Relaxed surfaces of Ni2V4MoO15 (C2/m)

Miller indices refer to the conventional cell with roughly a = 9.2 Å, b = 3.5 Å, c = 30.8 Å, beta = 100.1°. A slab's termination, or an adsorbate's site, needn't be the most stable one. Unless it was free, the lattice is the bulk crystal's, which may come from another functional.

A (001) slab (2 Mo, 4 Ni, 30 O and 8 V atoms), relaxed in r2SCAN+rVV10 with the first 30 atoms held:
44
Lattice="3.5007 0 0 -1.7503 4.6109 0 0 0 43.7736" pbc="T T F"
O 1.75 1.09 12.249
Ni 1.75 4.603 12.929
O 0 3.473 13.571
O 0 0.998 14.612
V 0 2.63 15.012
O 1.75 2.88 15.531
O 0 4.293 16.307
V 1.75 4.541 16.824
O 0 1.565 17.214
O 1.75 3.701 18.269
Ni 0 2.568 18.902
O 1.75 1.436 19.537
O 0 3.571 20.589
V 1.75 0.595 20.982
O 0 0.846 21.499
O 1.75 2.258 22.275
V 0 2.51 22.792
O 0 4.144 23.184
O 0 1.669 24.237
Ni 1.75 0.536 24.871
O 1.75 4.014 25.504
O 1.75 1.539 26.559
V 1.75 3.174 26.95
O 0 3.422 27.467
O 0 0.224 28.242
V 1.75 0.475 28.761
O 1.75 2.107 29.162
O 0 4.242 30.203
Ni 1.75 3.112 30.845
O 0 2.014 31.525
O 0 0.607 7.289
O 1.75 2.895 8.684
Mo 0 0.003 8.843
O 1.75 0.27 9.523
O 0 1.705 10.283
V 1.75 1.98 10.824
O 1.75 3.579 11.293
O 1.75 4.136 32.48
V 0 1.124 32.949
O 1.75 1.399 33.491
O 0 2.834 34.25
Mo 1.75 3.101 34.931
O 0 0.21 35.089
O 1.75 2.497 36.485

A (001) slab (4 Mo, 8 Ni, 60 O and 16 V atoms), relaxed in r2SCAN+rVV10 with the first 48 atoms held:
88
Lattice="3.5007 0 0 -1.7503 4.6109 0 0 0 74.1024" pbc="T T F"
V 1.75 0.595 20.982
O 0 0.846 21.499
O 1.75 2.258 22.275
V 0 2.51 22.792
O 0 4.144 23.184
O 0 1.669 24.237
Ni 1.75 0.536 24.871
O 1.75 4.014 25.504
O 1.75 1.539 26.559
V 1.75 3.174 26.95
O 0 3.422 27.467
O 0 0.224 28.242
V 1.75 0.475 28.761
O 1.75 2.107 29.162
O 0 4.242 30.203
Ni 1.75 3.112 30.845
O 0 2.014 31.525
O 1.75 4.148 32.503
V 0 1.139 32.956
O 1.75 1.419 33.497
O 0 2.851 34.253
Mo 1.75 3.119 34.935
O 0 0.225 35.095
O 1.75 2.492 36.484
O 0 4.47 37.619
O 0 2.126 39.008
Mo 0 3.843 39.168
O 1.75 4.111 39.849
O 1.75 0.932 40.606
V 0 1.212 41.146
O 0 2.814 41.6
O 0 0.337 42.577
Ni 0 3.85 43.258
O 1.75 2.72 43.9
O 1.75 0.244 44.94
V 1.75 1.876 45.341
O 0 2.127 45.86
O 1.75 3.54 46.635
V 0 3.788 47.153
O 1.75 0.812 47.543
O 0 2.948 48.598
Ni 1.75 1.814 49.231
O 0 0.682 49.866
O 1.75 2.818 50.918
V 1.75 4.452 51.311
O 1.75 0.093 51.827
O 0 1.505 52.604
V 1.75 1.756 53.121
O 0 0.613 7.347
O 1.75 2.901 8.745
Mo 0 0.01 8.901
O 1.75 0.274 9.582
O 0 1.708 10.341
V 1.75 1.986 10.883
O 1.75 3.584 11.352
O 1.75 1.095 12.308
Ni 0 0.009 12.98
O 0 3.5 13.613
O 0 1.011 14.637
V 0 2.643 15.048
O 1.75 2.888 15.568
O 0 4.308 16.341
V 1.75 4.549 16.859
O 0 1.574 17.256
O 1.75 3.697 18.299
Ni 0 2.572 18.919
O 1.75 1.449 19.542
O 0 3.572 20.581
O 1.75 3.39 53.521
O 1.75 0.902 54.56
Ni 1.75 4.39 55.183
O 0 3.265 55.803
O 0 0.777 56.846
V 0 2.413 57.243
O 1.75 2.654 57.761
O 0 4.074 58.535
V 1.75 4.319 59.054
O 0 1.34 59.466
O 1.75 3.461 60.489
Ni 0 2.342 61.122
O 1.75 1.255 61.795
O 0 3.377 62.751
V 1.75 0.365 63.219
O 0 0.642 63.761
O 1.75 2.077 64.521
Mo 0 2.341 65.201
O 0 4.061 65.357
O 0 1.737 66.756
